Relaxed structures from a DFT study of gaseous BMe2(NHMe); name: dimethyl(methylamino)borane

They can include metastable forms and fragments. An ion may have rearranged or come apart. Learned potentials proposed many of the starting structures.

The neutral form of BMe2(NHMe) (1 B, 3 C, 10 H and 1 N atoms, singlet), relaxed in ωB97X-D3(BJ):
15
pbc="F F F"
B 0.456 -0.155 -0.049
C 0.342 -0.254 1.534
H -0.47 -0.935 1.841
H 1.27 -0.62 1.998
H 0.113 0.726 1.987
C 1.799 -0.558 -0.79
H 2.64 0.05 -0.415
H 1.767 -0.451 -1.887
H 2.063 -1.605 -0.561
C -1.942 0.709 -0.355
N -0.631 0.29 -0.818
H -2.744 0.078 -0.776
H -2.155 1.757 -0.627
H -1.992 0.629 0.738
H -0.517 0.338 -1.819

The cation of BMe2(NHMe) (1 B, 3 C, 10 H and 1 N atoms, charge +1, doublet), relaxed in ωB97X-D3(BJ):
15
pbc="F F F"
B 0.539 -0.086 0.08
C 0.47 -0.051 1.633
H -0.077 -0.971 1.925
H 1.472 -0.148 2.075
H -0.056 0.806 2.076
C 1.572 -0.844 -0.802
H 2.386 -0.11 -0.982
H 1.214 -1.175 -1.787
H 2.026 -1.687 -0.262
C -1.927 0.552 -0.504
N -0.508 0.697 -0.667
H -2.395 0.359 -1.487
H -2.338 1.517 -0.146
H -2.161 -0.247 0.209
H -0.215 1.389 -1.361

The neutral form of BMe(NHMe) (1 B, 2 C, 7 H and 1 N atoms, doublet), relaxed in ωB97X-D3(BJ):
11
pbc="F F F"
B 0.317 0.339 -0.625
C -0.089 1.819 -0.95
H -0.534 1.888 -1.947
H -0.807 2.229 -0.228
H 0.791 2.469 -0.959
C 0.236 -1.803 0.743
N -0.133 -0.429 0.432
H 0.705 -1.873 1.728
H -0.639 -2.46 0.726
H 0.946 -2.152 -0.006
H -0.794 -0.026 1.086

The cation of BMe(NHMe) (1 B, 2 C, 7 H and 1 N atoms, charge +1, singlet), relaxed in ωB97X-D3(BJ):
11
pbc="F F F"
B -0.214 0.611 -0.072
C -0.02 1.765 -1.009
H -0.318 1.502 -2.029
H -0.666 2.587 -0.67
H 1.014 2.12 -0.994
C 0.284 -1.731 0.641
N -0.388 -0.405 0.755
H 0.87 -1.905 1.542
H -0.478 -2.5 0.522
H 0.941 -1.732 -0.227
H -1.024 -0.313 1.542

The anion of BMe(NHMe) (1 B, 2 C, 7 H and 1 N atoms, charge -1, singlet), relaxed in ωB97X-D3(BJ):
11
pbc="F F F"
B 0.48 0.264 -0.802
C -0.092 1.768 -0.909
H -0.59 1.928 -1.873
H -0.818 2.026 -0.102
H 0.728 2.495 -0.869
C 0.209 -1.764 0.749
N -0.061 -0.409 0.319
H 0.65 -1.799 1.757
H -0.7 -2.385 0.757
H 0.92 -2.2 0.045
H -0.725 0.076 0.928
